Relaxed crystal structures

Ti3Cu3Sb4 (P4/mmm), relaxed in r2SCAN+rVV10:
{"group": "P4/mmm", "cell": {"a": 3.612, "c": 14.129}, "sites": [["Ti", "1a", 0, 0, 0], ["Ti", "2h", 0.5, 0.5, 0.3092], ["Cu", "1d", 0.5, 0.5, 0.5], ["Cu", "2g", 0, 0, 0.198], ["Sb", "2g", 0, 0, 0.385], ["Sb", "2h", 0.5, 0.5, 0.1155]]}

Ti3Cu3Sb4 (Fdd2), relaxed in r2SCAN+rVV10:
{"group": "Fdd2", "cell": {"a": 12.188, "b": 13.574, "c": 9.274}, "sites": [["Ti", "8a", 0, 0, 0], ["Ti", "16b", 0.0491, 0.2079, 0.7065], ["Cu", "8a", 0, 0, 0.5886], ["Cu", "16b", 0.0861, 0.303, 0.4493], ["Sb", "16b", 0.0439, 0.1259, 0.3928], ["Sb", "16b", 0.1147, 0.1855, 0.0206]]}

Ti3Cu3Sb4 (P-3m1), relaxed in r2SCAN+rVV10:
{"group": "P-3m1", "cell": {"a": 4.116, "c": 12.888}, "sites": [["Ti", "1a", 0, 0, 0], ["Ti", "2c", 0, 0, 0.2358], ["Sb", "2d", "1/3", "2/3", 0.1165], ["Sb", "2d", "2/3", "1/3", 0.3541], ["Cu", "2d", "1/3", "2/3", 0.4379], ["Cu", "1b", 0, 0, 0.5]]}

Ti3Cu3Sb4 (Cmcm), relaxed in r2SCAN+rVV10:
{"group": "Cmcm", "cell": {"a": 3.792, "b": 51.093, "c": 3.818}, "sites": [["Cu", "4c", 0, 0.016, 0.25], ["Cu", "4c", 0, 0.4845, 0.25], ["Ti", "4c", 0, 0.5539, 0.25], ["Sb", "4c", 0, 0.9428, 0.25], ["Sb", "4c", 0, 0.6092, 0.25], ["Ti", "4c", 0, 0.8722, 0.25], ["Cu", "4c", 0, 0.1694, 0.25], ["Sb", "4c", 0, 0.3301, 0.25], ["Ti", "4c", 0, 0.712, 0.25], ["Sb", "4c", 0, 0.7703, 0.25]]}

Cu3Sb (Fm-3m), relaxed in r2SCAN+rVV10:
{"group": "Fm-3m", "cell": {"a": 6.139}, "sites": [["Sb", "4a", 0, 0, 0], ["Cu", "4b", 0.5, 0.5, 0.5], ["Cu", "8c", 0.25, 0.25, 0.25]]}

Ti3Cu3Sb4 (P3m1), relaxed in r2SCAN+rVV10:
{"group": "P3m1", "cell": {"a": 4.04, "c": 110.582}, "sites": [["Sb", "1b", "1/3", "2/3", 0], ["Sb", "1c", "2/3", "1/3", 0.0283], ["Sb", "1b", "1/3", "2/3", 0.0561], ["Sb", "1c", "2/3", "1/3", 0.084], ["Sb", "1b", "1/3", "2/3", 0.1119], ["Sb", "1c", "2/3", "1/3", 0.1398], ["Sb", "1b", "1/3", "2/3", 0.1677], ["Sb", "1c", "2/3", "1/3", 0.1956], ["Sb", "1b", "1/3", "2/3", 0.2235], ["Sb", "1c", "2/3", "1/3", 0.2514], ["Sb", "1b", "1/3", "2/3", 0.2793], ["Sb", "1c", "2/3", "1/3", 0.3072], ["Sb", "1b", "1/3", "2/3", 0.3351], ["Sb", "1c", "2/3", "1/3", 0.363], ["Sb", "1b", "1/3", "2/3", 0.3909], ["Sb", "1c", "2/3", "1/3", 0.4188], ["Sb", "1b", "1/3", "2/3", 0.4467], ["Sb", "1c", "2/3", "1/3", 0.4746], ["Sb", "1b", "1/3", "2/3", 0.5025], ["Sb", "1c", "2/3", "1/3", 0.5304], ["Sb", "1b", "1/3", "2/3", 0.5582], ["Sb", "1c", "2/3", "1/3", 0.5862], ["Sb", "1b", "1/3", "2/3", 0.614], ["Sb", "1c", "2/3", "1/3", 0.642], ["Sb", "1b", "1/3", "2/3", 0.6701], ["Sb", "1c", "2/3", "1/3", 0.693], ["Sb", "1a", 0, 0, 0.7079], ["Sb", "1b", "1/3", "2/3", 0.7314], ["Sb", "1c", "2/3", "1/3", 0.7462], ["Sb", "1a", 0, 0, 0.7705], ["Sb", "1b", "1/3", "2/3", 0.7854], ["Sb", "1c", "2/3", "1/3", 0.8113], ["Ti", "1a", 0, 0, 0.0142], ["Ti", "1a", 0, 0, 0.0421], ["Ti", "1a", 0, 0, 0.07], ["Ti", "1a", 0, 0, 0.098], ["Ti", "1a", 0, 0, 0.1259], ["Ti", "1a", 0, 0, 0.1538], ["Ti", "1a", 0, 0, 0.1816], ["Ti", "1a", 0, 0, 0.2095], ["Ti", "1a", 0, 0, 0.2374], ["Ti", "1a", 0, 0, 0.2653], ["Ti", "1a", 0, 0, 0.2932], ["Ti", "1a", 0, 0, 0.3211], ["Ti", "1a", 0, 0, 0.349], ["Ti", "1a", 0, 0, 0.3769], ["Ti", "1a", 0, 0, 0.4048], ["Ti", "1a", 0, 0, 0.4327], ["Ti", "1a", 0, 0, 0.4606], ["Ti", "1a", 0, 0, 0.4885], ["Ti", "1a", 0, 0, 0.5164], ["Ti", "1a", 0, 0, 0.5443], ["Ti", "1a", 0, 0, 0.5722], ["Ti", "1a", 0, 0, 0.6002], ["Ti", "1a", 0, 0, 0.6279], ["Ti", "1a", 0, 0, 0.6566], ["Cu", "1b", "1/3", "2/3", 0.8213], ["Cu", "1a", 0, 0, 0.8276], ["Cu", "1c", "2/3", "1/3", 0.8356], ["Cu", "1b", "1/3", "2/3", 0.8432], ["Cu", "1a", 0, 0, 0.85], ["Cu", "1c", "2/3", "1/3", 0.8577], ["Cu", "1b", "1/3", "2/3", 0.8651], ["Cu", "1a", 0, 0, 0.8723], ["Cu", "1c", "2/3", "1/3", 0.8797], ["Cu", "1b", "1/3", "2/3", 0.8871], ["Cu", "1a", 0, 0, 0.8944], ["Cu", "1c", "2/3", "1/3", 0.9017], ["Cu", "1b", "1/3", "2/3", 0.9092], ["Cu", "1a", 0, 0, 0.9165], ["Cu", "1c", "2/3", "1/3", 0.9238], ["Cu", "1b", "1/3", "2/3", 0.9312], ["Cu", "1a", 0, 0, 0.9386], ["Cu", "1c", "2/3", "1/3", 0.9459], ["Cu", "1b", "1/3", "2/3", 0.9532], ["Cu", "1a", 0, 0, 0.9607], ["Cu", "1c", "2/3", "1/3", 0.9679], ["Cu", "1b", "1/3", "2/3", 0.9754], ["Cu", "1a", 0, 0, 0.9827], ["Cu", "1c", "2/3", "1/3", 0.9901]]}

Ti3Cu3Sb4 (P63/mmc), relaxed in r2SCAN+rVV10:
{"group": "P6_3/mmc", "cell": {"a": 8.567, "c": 6.05}, "sites": [["Ti", "6g", 0.5, 0, 0], ["Sb", "2c", "1/3", "2/3", 0.25], ["Sb", "6h", 0.8243, 0.6486, 0.25], ["Cu", "6h", 0.1629, 0.3258, 0.25]]}

Ti3Cu3Sb4 (R-3m), relaxed in r2SCAN+rVV10:
{"group": "R-3m", "cell": {"a": 4.068, "c": 39.738}, "sites": [["Ti", "3a", 0, 0, 0], ["Ti", "6c", 0, 0, 0.0769], ["Sb", "6c", 0, 0, 0.3717], ["Sb", "6c", 0, 0, 0.2158], ["Cu", "6c", 0, 0, 0.1478], ["Cu", "3b", 0, 0, 0.5]]}

Ti3Cu3Sb4 (P-3m1), relaxed in r2SCAN+rVV10:
{"group": "P-3m1", "cell": {"a": 4.033, "c": 110.663}, "sites": [["Cu", "2d", "1/3", "2/3", 0.0035], ["Cu", "2c", 0, 0, 0.011], ["Cu", "2d", "2/3", "1/3", 0.0189], ["Cu", "2d", "1/3", "2/3", 0.0252], ["Cu", "2c", 0, 0, 0.0332], ["Cu", "2c", 0, 0, 0.1111], ["Cu", "2d", "2/3", "1/3", 0.1238], ["Cu", "2d", "2/3", "1/3", 0.2572], ["Cu", "2c", 0, 0, 0.2698], ["Cu", "2c", 0, 0, 0.3754], ["Cu", "2d", "1/3", "2/3", 0.3881], ["Cu", "2d", "1/3", "2/3", 0.4937], ["Sb", "2d", "2/3", "1/3", 0.0436], ["Sb", "2d", "1/3", "2/3", 0.0722], ["Sb", "2d", "2/3", "1/3", 0.1005], ["Sb", "2c", 0, 0, 0.1343], ["Sb", "2d", "1/3", "2/3", 0.1626], ["Sb", "2c", 0, 0, 0.1905], ["Sb", "2d", "1/3", "2/3", 0.2183], ["Sb", "2c", 0, 0, 0.2466], ["Sb", "2d", "2/3", "1/3", 0.2804], ["Sb", "2d", "1/3", "2/3", 0.3088], ["Sb", "2d", "2/3", "1/3", 0.3365], ["Sb", "2d", "1/3", "2/3", 0.3648], ["Sb", "2c", 0, 0, 0.3987], ["Sb", "2d", "2/3", "1/3", 0.427], ["Sb", "2c", 0, 0, 0.4547], ["Sb", "2d", "2/3", "1/3", 0.4831], ["Ti", "2c", 0, 0, 0.0585], ["Ti", "2c", 0, 0, 0.0861], ["Ti", "2d", "2/3", "1/3", 0.1487], ["Ti", "2d", "2/3", "1/3", 0.1764], ["Ti", "2d", "2/3", "1/3", 0.2045], ["Ti", "2d", "2/3", "1/3", 0.2322], ["Ti", "2c", 0, 0, 0.2948], ["Ti", "2c", 0, 0, 0.3226], ["Ti", "2c", 0, 0, 0.3505], ["Ti", "2d", "1/3", "2/3", 0.4131], ["Ti", "2d", "1/3", "2/3", 0.4409], ["Ti", "2d", "1/3", "2/3", 0.4687]]}

Ti3Cu3Sb4 (R3m), relaxed in r2SCAN+rVV10:
{"group": "R3m", "cell": {"a": 4.106, "c": 40.163}, "sites": [["Ti", "3a", 0, 0, 0], ["Ti", "3a", 0, 0, 0.0877], ["Ti", "3a", 0, 0, 0.9254], ["Sb", "3a", 0, 0, 0.3808], ["Sb", "3a", 0, 0, 0.6282], ["Sb", "3a", 0, 0, 0.2196], ["Sb", "3a", 0, 0, 0.7941], ["Cu", "3a", 0, 0, 0.1558], ["Cu", "3a", 0, 0, 0.8579], ["Cu", "3a", 0, 0, 0.6943]]}

Ti3Cu3Sb4 (R-3m), relaxed in r2SCAN+rVV10:
{"group": "R-3m", "cell": {"a": 4.027, "c": 82.674}, "sites": [["Cu", "6c", 0, 0, 0.3326], ["Cu", "6c", 0, 0, 0.0153], ["Cu", "6c", 0, 0, 0.1582], ["Ti", "6c", 0, 0, 0.05], ["Ti", "6c", 0, 0, 0.0873], ["Ti", "6c", 0, 0, 0.1247], ["Sb", "6c", 0, 0, 0.3642], ["Sb", "6c", 0, 0, 0.2646], ["Sb", "6c", 0, 0, 0.4393], ["Sb", "6c", 0, 0, 0.1893]]}

Ti3Cu3Sb4 (P21/c), relaxed in r2SCAN+rVV10:
{"group": "P2_1/c", "cell": {"a": 8.34, "b": 6.289, "c": 16.409, "beta": 120.05}, "sites": [["Ti", "4e", 0.2168, 0.0057, 0.0052], ["Ti", "4e", 0.2508, 0.5005, 0.7515], ["Ti", "4e", 0.2719, 0.0195, 0.4944], ["Cu", "4e", 0.0891, 0.1882, 0.5813], ["Cu", "4e", 0.107, 0.1795, 0.8386], ["Cu", "4e", 0.4298, 0.6799, 0.4184], ["Sb", "4e", 0.0841, 0.7434, 0.3331], ["Sb", "4e", 0.1114, 0.7182, 0.0988], ["Sb", "4e", 0.4333, 0.2496, 0.6852], ["Sb", "4e", 0.4448, 0.2348, 0.9054]]}
